Relaxed point defects in Ca6Ge2O (P21/c)

Each is one defect in a periodic cell, named by the atoms that it adds and removes. Nearby atoms may have rearranged, and its site needn't be the most stable one. Unless it was free, the lattice is the bulk crystal's, which may come from another functional.

One interstitial Ni atom (Ca36Ge12NiO6, charge +1, atomic moments summing to 0.3 μB), relaxed in r2SCAN:
55
Lattice="6.7788 6.9097 -0.0026 6.7913 0 9.6315 6.7664 -6.9097 -9.6367" pbc="T T T"
Ca 13.276 0.401 -7.387
Ca 10.298 -3.654 -7.184
Ge 6.85 -3.601 -7.218
Ni 12.324 -2.017 -7.184
Ge 10.36 -0.361 -7.2
Ca 8.841 1.442 -5.185
Ca 8.212 -2.052 -5.098
Ca 8.805 -5.433 -4.96
O 10.095 -3.507 -4.771
Ca 12.098 -4.826 -4.512
Ca 11.488 -1.518 -4.548
Ca 12.035 2.097 -4.439
Ge 13.492 -3.09 -2.489
Ca 9.656 3.383 -2.456
Ca 9.697 -3.52 -2.43
Ge 6.701 -3.156 -2.431
Ca 7.23 -0.066 -2.371
Ge 10.262 0.293 -2.445
Ge 16.96 0.265 -2.404
Ca 13.981 -0.098 -2.305
Ca 12.207 -4.898 -0.463
Ca 4.816 -1.379 -0.399
Ca 11.611 -1.384 -0.352
Ca 18.418 -1.364 -0.29
Ca 5.432 2.004 -0.349
Ca 12.217 1.987 -0.339
O 6.766 -0.014 -0.022
O 13.583 -0.018 0.011
Ca 1.986 1.379 0.104
Ca 8.117 -2.002 0.325
Ca 14.936 -1.982 0.288
Ca 8.722 1.38 0.33
Ca 15.544 1.351 0.389
Ca 8.068 4.956 0.379
Ca 6.315 0.04 2.334
Ca 13.056 0.027 2.346
Ca 10.643 -3.356 2.433
Ge 10.082 -0.31 2.374
Ge 3.249 -0.197 2.424
Ge 6.869 3.002 2.385
Ge 13.655 3.085 2.384
Ca 10.658 3.539 2.425
Ca 8.188 4.807 4.345
Ca 8.241 -2.094 4.427
Ca 8.836 1.453 4.474
O 10.172 3.478 4.757
O 16.946 3.454 4.806
Ca 11.523 -1.463 5.134
Ca 12.124 2.075 5.142
Ca 11.496 5.463 5.114
Ca 9.758 3.458 7.112
Ca 7.241 -0.139 7.206
Ge 10.262 0.327 7.175
Ge 13.473 3.772 7.212
O 6.841 0.105 9.515

One interstitial Ni atom (Ca72Ge24NiO12), relaxed in r2SCAN:
109
Lattice="-6.7913 6.9097 -9.6315 -6.7913 -6.9097 -9.6315 -13.5452 6.9097 9.6394" pbc="T T T"
Ca -13.989 0.154 -16.909
Ca -11.601 1.436 -14.639
O -10.191 -3.444 -14.444
O -10.262 3.388 -14.407
Ca -15.054 2.066 -14.09
Ca -10.686 -3.544 -12.087
Ca -17.421 3.407 -12.108
Ca -10.607 3.382 -12.06
Ge -20.402 3.795 -12.077
Ca -13.141 -0.112 -11.963
Ge -10.143 0.273 -12.006
Ge -13.622 3.758 -12.044
Ca -8.168 -4.932 -9.992
Ca -8.716 -1.404 -9.992
Ca -14.922 2 -9.981
Ca -8.134 1.964 -9.955
Ca -22.273 5.536 -10.014
Ca -15.486 5.52 -9.98
Ca -8.736 5.539 -9.984
O -13.581 0.018 -9.618
Ca -18.365 1.443 -9.372
Ca -12.21 -1.95 -9.277
Ca -11.635 1.412 -9.273
Ca -18.948 4.99 -9.34
Ca -12.195 4.958 -9.272
Ca -7.272 0.046 -7.267
Ca -14.049 0.13 -7.266
Ca -20.799 6.891 -7.271
Ca -14.036 7.027 -7.271
Ge -6.719 -3.711 -7.23
Ca -9.713 -3.352 -7.178
Ge -10.239 -0.272 -7.223
Ge -17.044 -0.227 -7.223
Ge -6.674 3.092 -7.22
Ge -13.518 3.199 -7.221
Ge -20.304 3.379 -7.236
Ca -16.527 3.555 -7.176
Ca -9.665 3.56 -7.177
Ge -17.009 6.645 -7.227
Ge -10.2 6.649 -7.221
Ge -23.837 6.695 -7.202
Ca -12.12 -2.028 -5.177
Ca -4.698 1.444 -5.194
Ca -11.523 1.507 -5.168
Ca -5.342 4.83 -5.167
Ca -12.084 4.873 -5.187
Ca -18.323 8.411 -5.17
Ca -11.551 8.42 -5.159
Ca -5.345 -2.088 -5.116
Ca -18.276 1.518 -5.059
Ca -18.864 4.894 -5.122
O -10.18 -3.43 -4.824
O -16.932 3.489 -4.797
O -10.157 3.471 -4.821
Ca -15.622 -1.458 -4.472
Ca -8.814 -1.469 -4.472
Ca -14.996 2.094 -4.46
Ca -8.224 2.065 -4.455
Ca -8.804 5.449 -4.473
Ca -15.564 5.452 -4.491
Ca -21.82 8.972 -4.488
Ca -15.032 8.994 -4.46
Ca -21.793 2.095 -4.425
Ca -22.369 5.435 -4.438
Ca -17.471 10.291 -2.476
Ca -6.305 -0.075 -2.356
Ca -13.106 -0.042 -2.374
Ge -16.894 0.32 -2.41
Ge -10.106 0.296 -2.404
Ge -3.323 0.297 -2.426
Ca -17.346 3.431 -2.428
Ca -10.638 3.392 -2.444
Ge -20.366 3.759 -2.386
Ge -13.626 3.758 -2.382
Ge -6.871 3.757 -2.391
Ca -13.087 6.811 -2.371
Ge -16.885 7.207 -2.418
Ge -10.087 7.234 -2.427
Ge -20.445 10.645 -2.413
Ca -19.87 6.857 -2.35
Ca -14.906 8.941 -0.411
Ca -14.913 2.001 -0.291
Ca -8.151 1.98 -0.337
Ca -8.742 5.539 -0.337
Ca -15.475 5.57 -0.264
O -13.5 7.045 -0.055
O -13.556 0.015 -0.018
O -6.77 0.013 0.004
O -20.312 6.903 0.022
Ca -18.419 1.352 0.223
Ca -18.977 4.924 0.313
Ca -18.993 11.821 0.347
Ca -11.63 1.422 0.357
Ca -4.847 1.415 0.362
Ca -12.273 4.995 0.429
Ca -18.345 8.261 0.395
Ge -13.47 3.006 2.415
Ge -6.713 3.183 2.406
Ni -14.811 4.883 2.415
Ge -16.808 6.512 2.413
Ca -13.89 7.321 2.356
Ca -16.782 3.244 2.461
Ca -9.696 3.568 2.455
Ca -16.48 10.533 2.46
Ca -12.163 4.876 4.376
O -10.186 3.486 4.805
Ca -15.588 5.419 5.072
Ca -13.118 6.78 7.243
O -13.555 6.903 9.616
